Relaxed point defects in GeSi7Ni4 (P-43m)

Each is one defect in a periodic cell, named by the atoms that it adds and removes. Nearby atoms may have rearranged, and its site needn't be the most stable one. Unless it was free, the lattice is the bulk crystal's, which may come from another functional.

P in place of one Ni atom (Ge4Ni15PSi28), relaxed in PBEsol:
48
Lattice="5.4261 -5.4261 -5.4261 5.4261 5.4261 -5.4261 5.4261 5.4261 5.4261" pbc="T T T"
Ni 9.451 1.376 -6.799
Ge 5.433 0.002 -5.42
Si 8.134 0.009 -5.424
Si 5.431 2.702 -5.422
Si 8.131 2.7 -5.426
Si 10.854 2.708 -5.417
Ni 6.805 1.377 -4.047
Ni 9.479 4.025 -4.05
Si 5.428 0.009 -2.718
Si 8.133 0.012 -2.719
Si 5.426 2.7 -2.721
Si 8.132 2.699 -2.72
Si 10.853 2.705 -2.726
Si 5.36 5.36 -2.664
Si 10.861 5.428 -2.718
Si 13.552 5.426 -2.721
Si 5.351 -2.638 -2.638
Si 8.214 5.351 -2.638
Ni 6.805 -1.36 -1.36
Ni 4.053 1.376 -1.401
Ni 9.456 1.376 -1.396
Ni 6.802 4.025 -1.373
Ni 12.228 4.053 -1.401
Ni 9.492 6.805 -1.36
Si 2.762 -0.066 -0.066
Si 2.788 2.788 -0.075
Si 10.786 2.762 -0.066
Ge 5.428 0.006 0.006
Si 8.128 0.004 0.004
Si 5.435 2.708 0.002
Si 8.126 2.705 0
Ge 5.433 5.433 0.002
Si 8.134 5.428 0.009
Si 8.133 8.133 0.012
P 1.421 1.421 1.421
Ni 6.803 1.379 1.379
Ni 4.066 4.066 1.379
Ni 9.451 4.053 1.376
Ni 6.805 6.805 1.377
Ni 9.456 9.456 1.376
Si 5.438 2.707 2.707
Si 8.125 2.706 2.706
Si 5.431 5.431 2.702
Si 8.131 5.426 2.7
Si 8.132 8.132 2.699
Si 2.802 2.802 2.802
Ni 6.803 4.03 4.03
Ge 5.385 5.385 5.385

P in place of one Ge atom (Ge3Ni16PSi28), relaxed in PBEsol:
48
Lattice="5.4261 -5.4261 -5.4261 5.4261 5.4261 -5.4261 5.4261 5.4261 5.4261" pbc="T T T"
Si 8.145 0.006 -8.145
Ni 6.815 -1.378 -6.815
Ni 9.464 1.389 -6.805
Si 5.426 -2.705 -5.426
Ge 5.426 0 -5.426
Si 8.139 0 -5.426
Si 5.426 2.705 -5.426
Si 8.133 2.719 -5.42
Si 10.852 2.713 -5.426
Ni 4.08 4.08 -4.08
Ni 4.037 -1.378 -4.037
Ni 6.815 1.378 -4.037
Ni 9.474 4.037 -4.037
Si 2.695 -2.695 -2.695
Si 5.42 -2.719 -2.719
Si 2.707 0.006 -2.707
Si 5.426 0 -2.713
Si 8.145 -0.006 -2.707
Si 2.731 2.731 -2.731
Si 5.432 2.719 -2.719
Si 8.157 2.695 -2.695
Si 10.858 2.707 -2.707
Si 5.426 5.426 -2.705
Si 8.133 5.42 -2.719
Si 10.852 5.426 -2.713
Ni 6.805 -1.389 -1.389
Ni 4.048 1.389 -1.389
Ni 6.815 4.037 -1.378
Ni 9.464 6.805 -1.389
Ni 1.346 -1.346 -1.346
Ni 9.506 1.346 -1.346
P 0 0 0
Si 2.721 0 0
Ge 5.426 0 0
Si 8.131 0 0
Si 2.707 2.707 -0.006
Si 5.426 2.713 0
Si 8.145 2.707 0.006
Ge 5.426 5.426 0
Si 8.139 5.426 0
Si 8.145 8.145 -0.006
Ni 1.346 1.346 1.346
Ni 6.805 1.389 1.389
Ni 4.037 4.037 1.378
Ni 6.815 6.815 1.378
Si 2.695 2.695 2.695
Si 5.42 2.719 2.719
Si 5.426 5.426 2.705

P in place of one Si atom (Ge4Ni16PSi27), relaxed in PBEsol:
48
Lattice="5.4261 -5.4261 -5.4261 5.4261 5.4261 -5.4261 5.4261 5.4261 5.4261" pbc="T T T"
Si 8.139 0 -8.139
Ni 9.477 1.372 -6.813
Si 8.139 -2.682 -5.426
Ge 5.426 0 -5.426
Si 8.139 0 -5.426
Si 5.428 2.715 -5.419
Si 8.139 2.682 -5.426
Si 10.85 2.715 -5.433
Ni 12.227 1.387 -4.054
Ni 9.477 -1.372 -4.039
Ni 6.801 1.372 -4.039
Ni 9.471 4.046 -4.046
Ni 14.888 4.038 -4.038
Si 2.721 -2.709 -2.709
Si 5.431 -2.718 -2.718
Si 5.424 -0.007 -2.711
Si 8.139 0 -2.713
Si 10.854 0.007 -2.711
Si 5.421 2.708 -2.708
Si 8.131 2.717 -2.717
Si 10.847 2.718 -2.718
Si 13.557 2.709 -2.709
Si 5.428 5.419 -2.715
Si 8.139 5.426 -2.682
Si 10.85 5.433 -2.715
Ni 1.381 -1.38 -1.38
Ni 6.817 -1.388 -1.388
Ni 4.045 1.38 -1.38
Ni 9.461 1.388 -1.388
Ni 6.801 4.039 -1.372
Ni 12.227 4.054 -1.387
Ni 9.477 6.813 -1.372
P 2.713 0 0
Ge 5.454 0 0
Si 8.139 0 0
Ge 10.824 0 0
Si 5.424 2.711 0.007
Si 8.139 2.713 0
Si 10.854 2.711 -0.007
Ge 5.426 5.426 0
Si 8.139 5.426 0
Si 8.139 8.139 0
Ni 1.381 1.38 1.38
Ni 6.817 1.388 1.388
Ni 9.477 4.039 1.372
Si 2.721 2.709 2.709
Si 5.431 2.718 2.718
Si 8.139 5.426 2.682
